Relaxed crystal structures

As2S3 (P21/c), relaxed in r2SCAN:
{"group": "P2_1/n", "cell": {"a": 11.383, "b": 10.083, "c": 4.481, "beta": 90.45}, "sites": [["As", "4e", 0.2676, 0.1909, 0.8545], ["As", "4e", 0.483, 0.3208, 0.3535], ["S", "4e", 0.402, 0.1294, 0.5115], ["S", "4e", 0.3454, 0.3869, 0.0118], ["S", "4e", 0.1216, 0.2853, 0.5728]]}

BAsS3 (P213), relaxed in r2SCAN:
{"group": "P2_13", "cell": {"a": 8.497}, "sites": [["B", "4a", 0.1901, 0.1901, 0.1901], ["As", "4a", 0.5834, 0.5834, 0.5834], ["S", "12b", 0.0177, 0.2709, 0.2859]]}

B3AsS6 (R3), relaxed in r2SCAN:
{"group": "R3", "cell": {"a": 11.909, "c": 6.975}, "sites": [["As", "3a", 0, 0, 0], ["B", "9b", -0.2868, -0.0537, -0.0082], ["S", "9b", -0.2485, -0.0277, 0.2483], ["S", "9b", -0.188, -0.0826, -0.1723]]}

Si3As4S12 (P23), relaxed in r2SCAN:
{"group": "P23", "cell": {"a": 8.798}, "sites": [["Si", "3d", 0.5, 0, 0], ["As", "4e", 0.2225, 0.2225, 0.2225], ["S", "12j", 0.3254, -0.0082, 0.1805]]}

Si3As4S12 (P-43m), relaxed in r2SCAN:
{"group": "P-43m", "cell": {"a": 9.266}, "sites": [["Si", "3d", 0.5, 0, 0], ["As", "4e", 0.1437, 0.1437, 0.1437], ["S", "12i", 0.1427, 0.1427, 0.389]]}

As2S3 (P4132), relaxed in r2SCAN:
{"group": "P4_132", "cell": {"a": 9.553}, "sites": [["As", "8c", 0.1112, 0.1112, 0.1112], ["S", "12d", 0.125, 0.875, 0.125]]}
